Relaxed structures from a DFT study of N on Si's site next to interstitial N in Si (Fd-3m)

They can include metastable forms, forms that only their symmetry keeps from distorting, and reference structures, such as a clean host or a free molecule. Many lattices were held, and may come from another functional. Learned potentials proposed many of the starting structures, and made any amorphous part.

A supercell with the defect (2 N and 215 Si atoms), relaxed in r2SCAN:
217
Lattice="16.3327 0 0 0 0 16.3327 0 -16.3327 0" pbc="T T T"
Si 11.572 -4.744 0.643
Si 8.881 -2.027 0.625
Si 0.673 -15.665 0.662
Si 6.138 -15.656 0.687
Si 11.555 -15.649 0.684
Si 3.414 -12.921 0.695
Si 8.84 -12.932 0.681
Si 14.289 -12.907 0.701
Si 0.687 -10.187 0.69
Si 6.126 -10.205 0.682
Si 11.565 -10.205 0.694
Si 3.409 -7.482 0.679
Si 8.848 -7.475 0.683
Si 14.291 -7.489 0.663
Si 0.677 -4.78 0.682
Si 6.137 -4.753 0.674
Si 3.375 -2.057 0.652
Si 14.287 -2.042 0.665
Si 4.779 -14.289 2.044
Si 15.648 -14.299 2.029
Si 2.045 -11.556 2.045
Si 7.485 -11.567 2.044
Si 4.764 -8.845 2.045
Si 10.208 -8.834 2.048
Si 15.651 -8.835 2.048
Si 2.046 -6.129 2.048
Si 7.486 -6.117 2.046
Si 12.927 -6.117 2.008
Si 4.762 -3.401 2.033
Si 10.2 -3.4 2.012
Si 15.648 -3.404 2.027
Si 2.039 -0.685 2.026
Si 7.505 -0.686 2.027
Si 12.922 -0.685 2.029
Si 10.191 -14.298 2.05
Si 12.924 -11.559 2.062
Si 3.409 -15.658 3.386
Si 8.828 -15.657 3.413
Si 14.284 -15.659 3.39
Si 0.68 -12.932 3.384
Si 6.127 -12.927 3.414
Si 11.561 -12.936 3.406
Si 3.403 -10.201 3.416
Si 8.847 -10.205 3.404
Si 14.292 -10.202 3.414
Si 0.682 -7.486 3.416
Si 6.125 -7.483 3.405
Si 11.571 -7.465 3.4
Si 3.41 -4.764 3.404
Si 8.847 -4.752 3.405
Si 14.285 -4.773 3.38
Si 0.677 -2.045 3.389
Si 6.131 -2.041 3.414
Si 11.551 -2.046 3.381
Si 2.054 -14.284 4.731
Si 12.908 -3.421 4.725
Si 15.644 -0.688 4.746
Si 7.473 -14.296 4.783
Si 12.923 -14.305 4.758
Si 4.763 -11.567 4.774
Si 10.202 -11.571 4.767
Si 15.652 -11.586 4.76
Si 2.039 -8.849 4.785
Si 7.486 -8.844 4.766
Si 12.929 -8.833 4.764
Si 4.768 -6.123 4.771
Si 10.208 -6.108 4.773
Si 15.645 -6.12 4.761
Si 2.039 -3.402 4.755
Si 7.507 -3.395 4.798
Si 4.742 -0.684 4.779
Si 10.192 -0.693 4.757
Si 6.108 -15.663 6.146
Si 11.54 -15.66 6.104
Si 0.684 -15.634 6.076
Si 3.402 -12.942 6.126
Si 8.842 -12.931 6.137
Si 14.281 -12.948 6.121
Si 0.683 -10.241 6.133
Si 6.125 -10.203 6.133
Si 11.565 -10.202 6.12
Si 3.402 -7.476 6.141
Si 8.843 -7.478 6.126
Si 14.298 -7.488 6.13
Si 0.68 -4.759 6.115
Si 6.117 -4.753 6.141
Si 11.578 -4.758 6.143
Si 14.257 -2.065 6.073
Si 8.898 -2.051 6.186
Si 3.349 -2.034 6.155
Si 15.611 -3.411 7.445
Si 12.895 -0.708 7.432
Si 4.73 -14.312 7.51
Si 10.214 -14.295 7.486
Si 15.664 -14.312 7.464
Si 2.039 -11.606 7.506
Si 7.474 -11.575 7.497
Si 12.934 -11.567 7.469
Si 15.658 -8.869 7.477
Si 4.764 -8.845 7.497
Si 10.201 -8.846 7.485
Si 2.032 -6.107 7.491
Si 7.494 -6.108 7.496
Si 12.931 -6.134 7.491
Si 4.737 -3.386 7.494
Si 1.946 -0.663 7.513
Si 7.491 -0.685 7.498
Si 10.312 -3.387 7.589
Si 14.391 -15.833 8.735
Si 11.63 -12.971 8.831
Si 3.411 -10.237 8.849
Si 8.849 -10.216 8.848
Si 14.295 -10.222 8.845
Si 0.703 -7.524 8.829
Si 11.571 -7.494 8.848
Si 14.332 -4.803 8.839
Si 0.335 -1.844 8.829
Si 3.34 -15.671 8.874
Si 8.869 -15.668 8.853
Si 0.669 -12.981 8.87
Si 6.114 -12.954 8.853
Si 6.104 -7.451 8.854
Si 8.874 -4.755 8.863
Si 3.299 -4.661 8.862
Si 6.115 -2.039 8.856
Si 11.757 -2.053 9.005
N 15.32 -0.82 9.505
Si 13.042 -14.374 10.155
Si 7.492 -14.307 10.209
Si 4.73 -11.624 10.222
Si 10.236 -11.598 10.193
Si 15.656 -11.584 10.207
Si 2.06 -8.868 10.203
Si 12.933 -8.86 10.204
Si 7.479 -8.835 10.208
Si 15.687 -6.176 10.184
Si 4.713 -6.064 10.198
Si 10.261 -6.095 10.215
Si 7.496 -3.393 10.21
Si 1.855 -3.245 10.195
Si 4.736 -0.686 10.214
Si 10.257 -0.676 10.219
Si 1.889 -14.44 10.277
Si 13.276 -3.419 10.406
Si 14.972 -1.015 11.233
N 14.625 -2.743 11.43
Si 11.544 -15.546 11.536
Si 0.716 -4.817 11.541
Si 6.116 -15.663 11.566
Si 3.327 -13.013 11.575
Si 14.315 -12.96 11.57
Si 8.83 -12.91 11.558
Si 0.688 -10.22 11.564
Si 6.106 -10.222 11.563
Si 11.572 -10.223 11.564
Si 3.418 -7.492 11.556
Si 8.869 -7.47 11.566
Si 14.299 -7.503 11.562
Si 6.12 -4.751 11.564
Si 11.665 -4.736 11.586
Si 3.353 -2.03 11.573
Si 8.875 -2.036 11.563
Si 0.537 -15.824 11.795
Si 15.553 -3.514 12.75
Si 13.073 -0.455 12.757
Si 4.751 -14.31 12.933
Si 10.188 -14.242 12.928
Si 2.056 -11.565 12.933
Si 7.473 -11.563 12.926
Si 12.938 -11.588 12.917
Si 10.201 -8.863 12.924
Si 15.66 -8.859 12.923
Si 4.782 -8.836 12.925
Si 12.927 -6.173 12.948
Si 2.071 -6.145 12.922
Si 7.503 -6.104 12.919
Si 4.741 -3.397 12.914
Si 10.271 -3.376 12.911
Si 7.494 -0.684 12.919
Si 15.668 -14.234 13.022
Si 2.066 -0.714 13.036
Si 11.72 -1.973 14.142
Si 0.569 -2.095 14.209
Si 3.423 -15.654 14.34
Si 8.859 -15.649 14.272
Si 14.275 -15.56 14.347
Si 0.713 -12.884 14.335
Si 6.119 -12.939 14.283
Si 11.557 -12.906 14.3
Si 3.42 -10.199 14.285
Si 8.832 -10.206 14.293
Si 14.295 -10.22 14.283
Si 0.688 -7.491 14.277
Si 6.138 -7.466 14.286
Si 11.556 -7.518 14.298
Si 3.397 -4.763 14.287
Si 14.28 -4.785 14.27
Si 8.881 -4.739 14.27
Si 6.119 -2.041 14.275
Si 7.491 -14.299 15.643
Si 4.77 -11.568 15.65
Si 2.05 -8.843 15.646
Si 10.209 -6.124 15.64
Si 15.662 -6.128 15.634
Si 1.981 -3.419 15.611
Si 7.497 -3.396 15.628
Si 12.942 -3.38 15.601
Si 10.283 -0.674 15.569
Si 15.628 -0.68 15.622
Si 2.053 -14.282 15.676
Si 12.897 -14.247 15.697
Si 10.197 -11.554 15.661
Si 15.655 -11.547 15.675
Si 12.931 -8.866 15.65
Si 7.484 -8.835 15.655
Si 4.768 -6.112 15.651
Si 4.78 -0.691 15.671

A supercell with the defect (2 N and 511 Si atoms), relaxed in r2SCAN:
513
Lattice="21.7769 0 0 0 0 21.777 0 -21.777 0" pbc="T T T"
Si 0.683 -21.096 0.678
Si 6.121 -21.096 0.683
Si 11.567 -21.096 0.679
Si 17.014 -21.097 0.678
Si 3.403 -18.374 0.683
Si 8.846 -18.376 0.682
Si 14.289 -18.374 0.679
Si 19.736 -18.375 0.679
Si 0.681 -15.652 0.683
Si 6.125 -15.652 0.681
Si 11.569 -15.653 0.683
Si 17.014 -15.651 0.677
Si 3.403 -12.93 0.681
Si 8.847 -12.93 0.681
Si 14.291 -12.929 0.683
Si 19.735 -12.929 0.683
Si 0.681 -10.208 0.681
Si 6.125 -10.208 0.681
Si 11.569 -10.203 0.68
Si 17.013 -10.208 0.685
Si 3.403 -7.486 0.681
Si 8.848 -7.483 0.68
Si 14.292 -7.489 0.677
Si 19.735 -7.486 0.682
Si 0.682 -4.763 0.681
Si 6.127 -4.763 0.681
Si 11.569 -4.763 0.677
Si 17.014 -4.765 0.678
Si 3.404 -2.041 0.684
Si 8.843 -2.041 0.676
Si 14.29 -2.042 0.677
Si 19.736 -2.043 0.679
Si 4.761 -19.736 2.045
Si 10.206 -19.738 2.043
Si 15.651 -19.735 2.037
Si 21.1 -19.735 2.037
Si 2.041 -17.014 2.043
Si 7.485 -17.014 2.042
Si 12.929 -17.015 2.043
Si 18.375 -17.01 2.037
Si 4.763 -14.291 2.042
Si 10.207 -14.291 2.042
Si 15.652 -14.295 2.042
Si 21.096 -14.292 2.044
Si 2.041 -11.569 2.042
Si 7.486 -11.569 2.042
Si 12.93 -11.566 2.041
Si 18.374 -11.57 2.046
Si 4.763 -8.847 2.041
Si 10.208 -8.843 2.043
Si 15.652 -8.846 2.043
Si 21.096 -8.847 2.042
Si 2.042 -6.125 2.042
Si 7.487 -6.124 2.044
Si 12.929 -6.131 2.034
Si 18.373 -6.124 2.043
Si 4.77 -3.403 2.05
Si 10.2 -3.405 2.034
Si 15.651 -3.404 2.036
Si 21.096 -3.402 2.042
Si 2.036 -0.681 2.048
Si 7.482 -0.682 2.04
Si 12.926 -0.683 2.036
Si 18.375 -0.681 2.038
Si 3.398 -21.097 3.409
Si 8.838 -21.099 3.4
Si 14.287 -21.098 3.395
Si 19.74 -21.097 3.395
Si 0.68 -18.375 3.405
Si 6.125 -18.375 3.405
Si 11.568 -18.377 3.404
Si 17.012 -18.369 3.394
Si 3.402 -15.652 3.403
Si 8.847 -15.653 3.403
Si 14.291 -15.656 3.407
Si 19.735 -15.654 3.405
Si 0.681 -12.93 3.404
Si 6.125 -12.93 3.403
Si 11.569 -12.929 3.401
Si 17.013 -12.937 3.406
Si 3.403 -10.208 3.403
Si 8.847 -10.207 3.403
Si 14.291 -10.207 3.404
Si 19.735 -10.206 3.407
Si 0.681 -7.486 3.403
Si 6.124 -7.486 3.403
Si 11.57 -7.482 3.407
Si 17.013 -7.485 3.405
Si 3.4 -4.763 3.407
Si 8.848 -4.762 3.407
Si 14.289 -4.773 3.39
Si 19.737 -4.763 3.403
Si 0.667 -2.04 3.416
Si 6.139 -2.043 3.419
Si 11.556 -2.043 3.389
Si 17.012 -2.044 3.396
Si 18.383 -19.726 4.739
Si 12.91 -3.421 4.731
Si 2.032 -19.738 4.772
Si 7.486 -19.736 4.766
Si 12.925 -19.743 4.761
Si 4.761 -17.014 4.765
Si 10.207 -17.015 4.764
Si 15.651 -17.022 4.768
Si 21.094 -17.016 4.767
Si 2.041 -14.292 4.764
Si 7.485 -14.292 4.764
Si 12.93 -14.29 4.762
Si 18.372 -14.301 4.771
Si 4.763 -11.569 4.763
Si 10.208 -11.568 4.764
Si 15.652 -11.574 4.761
Si 21.095 -11.57 4.766
Si 2.042 -8.847 4.764
Si 7.485 -8.846 4.764
Si 12.93 -8.845 4.765
Si 18.375 -8.842 4.768
Si 4.765 -6.124 4.766
Si 10.207 -6.12 4.772
Si 15.649 -6.123 4.763
Si 21.096 -6.124 4.764
Si 2.036 -3.401 4.769
Si 7.515 -3.4 4.794
Si 18.372 -3.402 4.76
Si 4.764 -0.682 4.767
Si 10.194 -0.688 4.755
Si 15.643 -0.687 4.751
Si 21.069 -0.682 4.786
Si 0.663 -21.098 6.139
Si 6.129 -21.099 6.128
Si 11.54 -21.1 6.104
Si 17.017 -21.079 6.081
Si 3.399 -18.377 6.128
Si 8.849 -18.374 6.129
Si 14.284 -18.387 6.126
Si 19.732 -18.38 6.128
Si 0.681 -15.654 6.127
Si 6.124 -15.652 6.127
Si 17.013 -15.669 6.138
Si 11.569 -15.65 6.122
Si 3.402 -12.93 6.125
Si 8.847 -12.93 6.125
Si 14.293 -12.933 6.125
Si 19.735 -12.935 6.127
Si 0.68 -10.206 6.127
Si 6.124 -10.207 6.125
Si 11.569 -10.206 6.126
Si 17.016 -10.214 6.121
Si 3.4 -7.483 6.126
Si 8.846 -7.485 6.127
Si 14.294 -7.486 6.127
Si 19.736 -7.476 6.131
Si 0.668 -4.757 6.133
Si 6.131 -4.763 6.13
Si 11.573 -4.759 6.138
Si 17.016 -4.761 6.12
Si 14.257 -2.063 6.079
Si 3.4 -2.041 6.129
Si 8.899 -2.049 6.178
Si 19.682 -2.034 6.158
Si 15.615 -3.411 7.447
Si 12.891 -0.705 7.436
Si 15.662 -19.754 7.467
Si 21.063 -19.751 7.507
Si 4.764 -19.738 7.488
Si 10.214 -19.737 7.486
Si 2.033 -17.02 7.49
Si 7.486 -17.014 7.487
Si 12.935 -17.011 7.476
Si 18.368 -17.041 7.505
Si 4.761 -14.293 7.487
Si 10.208 -14.292 7.485
Si 15.653 -14.296 7.488
Si 21.094 -14.299 7.49
Si 2.04 -11.57 7.486
Si 7.485 -11.569 7.486
Si 12.93 -11.572 7.484
Si 18.375 -11.572 7.486
Si 15.653 -8.859 7.478
Si 4.765 -8.843 7.486
Si 10.206 -8.847 7.487
Si 21.096 -8.842 7.487
Si 2.036 -6.12 7.487
Si 7.5 -6.116 7.493
Si 12.927 -6.131 7.488
Si 18.369 -6.112 7.492
Si 4.766 -3.402 7.488
Si 21.07 -3.393 7.492
Si 2.034 -0.682 7.491
Si 7.497 -0.681 7.492
Si 18.282 -0.661 7.515
Si 10.305 -3.388 7.582
Si 14.39 -21.274 8.738
Si 3.4 -21.098 8.849
Si 0.665 -18.386 8.85
Si 6.129 -18.381 8.848
Si 11.629 -18.413 8.834
Si 3.4 -15.658 8.848
Si 8.863 -15.667 8.847
Si 14.294 -15.658 8.848
Si 0.681 -12.935 8.848
Si 6.126 -12.933 8.847
Si 11.57 -12.933 8.847
Si 17.015 -12.934 8.847
Si 3.396 -10.2 8.847
Si 8.846 -10.207 8.848
Si 14.292 -10.214 8.845
Si 19.742 -10.215 8.845
Si 6.131 -7.48 8.848
Si 11.571 -7.489 8.848
Si 17.03 -7.516 8.833
Si 3.4 -4.761 8.849
Si 14.327 -4.799 8.835
Si 6.131 -2.042 8.85
Si 16.674 -1.845 8.83
Si 8.87 -21.109 8.851
Si 19.677 -21.112 8.872
Si 17.001 -18.419 8.869
Si 19.73 -15.666 8.85
Si 0.653 -7.455 8.851
Si 8.873 -4.756 8.86
Si 19.638 -4.668 8.861
Si 0.666 -2.04 8.851
Si 11.746 -2.054 9
N 15.319 -0.822 9.502
Si 13.039 -19.813 10.156
Si 2.036 -19.739 10.208
Si 7.497 -19.744 10.207
Si 21.054 -17.059 10.217
Si 4.765 -17.018 10.208
Si 10.24 -17.041 10.199
Si 15.654 -17.023 10.208
Si 2.031 -14.306 10.209
Si 7.493 -14.299 10.207
Si 12.932 -14.295 10.206
Si 18.376 -14.296 10.207
Si 4.762 -11.566 10.207
Si 10.208 -11.572 10.207
Si 15.654 -11.573 10.207
Si 21.1 -11.574 10.208
Si 12.932 -8.854 10.206
Si 18.387 -8.859 10.207
Si 2.028 -8.83 10.207
Si 7.5 -8.832 10.211
Si 15.682 -6.167 10.187
Si 4.766 -6.122 10.207
Si 10.263 -6.089 10.215
Si 21.045 -6.07 10.201
Si 2.035 -3.399 10.207
Si 7.501 -3.397 10.212
Si 18.195 -3.249 10.193
Si 4.765 -0.682 10.208
Si 10.254 -0.677 10.219
Si 21.071 -0.685 10.212
Si 18.228 -19.877 10.272
Si 13.27 -3.417 10.404
Si 14.973 -1.016 11.232
N 14.625 -2.746 11.428
Si 11.548 -20.996 11.536
Si 17.051 -4.814 11.541
Si 0.67 -21.101 11.567
Si 6.13 -21.099 11.569
Si 3.4 -18.377 11.569
Si 8.835 -18.356 11.563
Si 14.311 -18.397 11.567
Si 19.661 -18.449 11.57
Si 0.657 -15.678 11.567
Si 11.574 -15.658 11.568
Si 17.015 -15.656 11.568
Si 6.12 -15.648 11.569
Si 3.398 -12.934 11.569
Si 8.848 -12.933 11.569
Si 14.292 -12.933 11.568
Si 19.737 -12.933 11.568
Si 0.685 -10.209 11.569
Si 6.131 -10.201 11.569
Si 11.57 -10.211 11.57
Si 17.018 -10.212 11.568
Si 3.402 -7.482 11.569
Si 8.876 -7.461 11.568
Si 14.298 -7.498 11.564
Si 19.749 -7.493 11.563
Si 0.672 -4.758 11.569
Si 6.133 -4.759 11.568
Si 11.663 -4.731 11.588
Si 3.401 -2.041 11.568
Si 8.874 -2.035 11.566
Si 19.691 -2.032 11.57
Si 16.872 -21.264 11.786
Si 15.554 -3.511 12.751
Si 13.072 -0.464 12.761
Si 4.765 -19.738 12.928
Si 10.19 -19.694 12.929
Si 21.084 -19.746 12.93
Si 2.038 -17.017 12.93
Si 7.479 -17.004 12.929
Si 12.937 -17.025 12.919
Si 18.383 -17.009 12.929
Si 4.76 -14.29 12.93
Si 10.209 -14.295 12.929
Si 15.654 -14.294 12.928
Si 21.1 -14.291 12.929
Si 2.046 -11.568 12.929
Si 7.484 -11.572 12.929
Si 12.931 -11.573 12.929
Si 18.377 -11.572 12.929
Si 10.202 -8.854 12.929
Si 15.656 -8.854 12.929
Si 4.768 -8.842 12.93
Si 21.104 -8.85 12.927
Si 12.925 -6.168 12.948
Si 2.038 -6.122 12.927
Si 7.505 -6.109 12.928
Si 18.4 -6.143 12.926
Si 4.766 -3.401 12.928
Si 10.268 -3.375 12.916
Si 21.073 -3.4 12.916
Si 2.037 -0.682 12.928
Si 7.498 -0.683 12.925
Si 15.663 -19.679 13.015
Si 18.398 -0.714 13.028
Si 16.907 -2.094 14.211
Si 11.716 -1.975 14.152
Si 3.401 -21.098 14.289
Si 8.861 -21.094 14.28
Si 19.755 -21.096 14.331
Si 14.279 -21.012 14.346
Si 0.674 -18.379 14.287
Si 6.128 -18.377 14.289
Si 11.563 -18.357 14.296
Si 17.042 -18.332 14.328
Si 3.401 -15.654 14.29
Si 14.293 -15.657 14.286
Si 8.843 -15.648 14.292
Si 19.743 -15.649 14.289
Si 0.684 -12.929 14.289
Si 6.122 -12.93 14.291
Si 11.569 -12.933 14.291
Si 17.015 -12.932 14.29
Si 3.405 -10.204 14.291
Si 8.842 -10.211 14.291
Si 14.292 -10.212 14.291
Si 19.737 -10.207 14.288
Si 0.68 -7.483 14.291
Si 6.135 -7.477 14.287
Si 11.558 -7.51 14.302
Si 17.017 -7.487 14.284
Si 3.402 -4.762 14.289
Si 14.28 -4.78 14.272
Si 19.729 -4.763 14.29
Si 8.88 -4.74 14.277
Si 0.669 -2.043 14.282
Si 6.131 -2.041 14.287
Si 2.039 -19.737 15.65
Si 7.493 -19.74 15.648
Si 12.931 -14.295 15.649
Si 21.097 -11.569 15.65
Si 18.376 -8.846 15.649
Si 4.766 -6.123 15.649
Si 10.209 -6.122 15.647
Si 15.659 -6.122 15.64
Si 2.036 -3.401 15.646
Si 7.5 -3.4 15.642
Si 12.941 -3.38 15.608
Si 18.316 -3.415 15.614
Si 4.766 -0.681 15.648
Si 10.284 -0.677 15.579
Si 15.632 -0.684 15.627
Si 12.903 -19.697 15.694
Si 18.381 -19.731 15.668
Si 4.765 -17.016 15.65
Si 10.202 -17.004 15.656
Si 15.653 -16.994 15.671
Si 21.097 -17.015 15.651
Si 2.043 -14.291 15.652
Si 7.483 -14.288 15.652
Si 18.376 -14.292 15.651
Si 4.763 -11.567 15.652
Si 10.208 -11.571 15.651
Si 15.653 -11.572 15.651
Si 12.931 -8.856 15.656
Si 2.041 -8.844 15.652
Si 7.486 -8.844 15.651
Si 21.094 -6.121 15.651
Si 21.107 -0.687 15.671
Si 0.688 -21.098 17.023
Si 6.129 -21.096 17.01
Si 11.564 -21.095 17.019
Si 17.005 -21.109 16.998
Si 3.401 -18.375 17.012
Si 8.846 -18.374 17.013
Si 14.293 -18.356 17.031
Si 19.74 -18.371 17.023
Si 0.682 -15.652 17.013
Si 6.124 -15.651 17.014
Si 11.569 -15.649 17.017
Si 17.016 -15.641 17.024
Si 3.403 -12.93 17.014
Si 8.846 -12.929 17.014
Si 14.291 -12.932 17.012
Si 19.736 -12.929 17.012
Si 0.682 -10.207 17.013
Si 6.125 -10.206 17.013
Si 11.569 -10.212 17.017
Si 17.014 -10.206 17.012
Si 3.405 -7.484 17.013
Si 8.847 -7.482 17.011
Si 14.292 -7.481 17.004
Si 19.736 -7.486 17.013
Si 0.68 -4.762 17.012
Si 6.132 -4.76 17.008
Si 17.01 -4.772 17.017
Si 11.575 -4.744 16.985
Si 3.401 -2.041 17.009
Si 8.89 -2.031 16.967
Si 14.289 -2.042 17.004
Si 19.703 -2.049 16.985
Si 4.765 -19.736 18.372
Si 10.201 -19.738 18.377
Si 15.651 -19.742 18.369
Si 21.1 -19.736 18.378
Si 2.042 -17.014 18.374
Si 7.485 -17.014 18.374
Si 12.928 -17.004 18.385
Si 18.375 -17.011 18.378
Si 4.763 -14.291 18.374
Si 10.207 -14.289 18.376
Si 15.652 -14.285 18.38
Si 21.096 -14.291 18.374
Si 2.042 -11.569 18.374
Si 7.486 -11.568 18.374
Si 12.93 -11.572 18.375
Si 18.374 -11.568 18.373
Si 4.763 -8.847 18.374
Si 10.208 -8.844 18.372
Si 15.652 -8.843 18.369
Si 21.096 -8.847 18.374
Si 2.042 -6.124 18.373
Si 7.485 -6.124 18.373
Si 12.931 -6.112 18.357
Si 18.375 -6.128 18.376
Si 4.765 -3.402 18.368
Si 10.212 -3.399 18.361
Si 15.65 -3.401 18.369
Si 21.08 -3.403 18.359
Si 2.047 -0.681 18.378
Si 7.509 -0.682 18.35
Si 12.93 -0.683 18.37
Si 18.37 -0.683 18.367
Si 3.406 -21.096 19.736
Si 8.843 -21.097 19.736
Si 14.29 -21.098 19.733
Si 19.733 -21.098 19.731
Si 0.683 -18.374 19.738
Si 6.124 -18.374 19.735
Si 11.568 -18.376 19.736
Si 17.013 -18.378 19.732
Si 3.403 -15.652 19.736
Si 8.847 -15.653 19.736
Si 19.736 -15.65 19.738
Si 14.292 -15.647 19.742
Si 0.681 -12.93 19.735
Si 6.125 -12.93 19.735
Si 11.569 -12.93 19.738
Si 17.014 -12.926 19.737
Si 3.403 -10.208 19.735
Si 8.847 -10.206 19.735
Si 14.292 -10.207 19.732
Si 19.735 -10.208 19.735
Si 0.681 -7.486 19.735
Si 6.125 -7.485 19.736
Si 11.571 -7.478 19.725
Si 17.013 -7.488 19.736
Si 3.405 -4.763 19.733
Si 8.849 -4.76 19.728
Si 14.29 -4.762 19.73
Si 19.735 -4.764 19.734
Si 0.673 -2.042 19.727
Si 6.134 -2.04 19.722
Si 11.569 -2.042 19.731
Si 17.012 -2.043 19.732
Si 2.045 -19.736 21.096
Si 7.483 -19.737 21.098
Si 12.929 -19.736 21.095
Si 18.375 -19.736 21.094
Si 4.763 -17.014 21.096
Si 10.207 -17.016 21.097
Si 15.652 -17.016 21.094
Si 21.097 -17.013 21.097
Si 2.041 -14.292 21.097
Si 7.486 -14.291 21.096
Si 12.93 -14.289 21.101
Si 18.374 -14.288 21.096
Si 4.763 -11.569 21.096
Si 10.207 -11.567 21.097
Si 15.651 -11.567 21.097
Si 21.096 -11.569 21.096
Si 2.041 -8.847 21.096
Si 7.486 -8.846 21.097
Si 12.93 -8.845 21.09
Si 18.374 -8.848 21.097
Si 4.764 -6.125 21.097
Si 10.208 -6.123 21.091
Si 15.651 -6.125 21.093
Si 21.096 -6.125 21.096
Si 2.04 -3.402 21.093
Si 7.485 -3.402 21.091
Si 12.929 -3.403 21.092
Si 18.374 -3.403 21.094
Si 4.768 -0.681 21.092
Si 10.207 -0.682 21.093
Si 15.652 -0.682 21.092
Si 21.095 -0.681 21.093
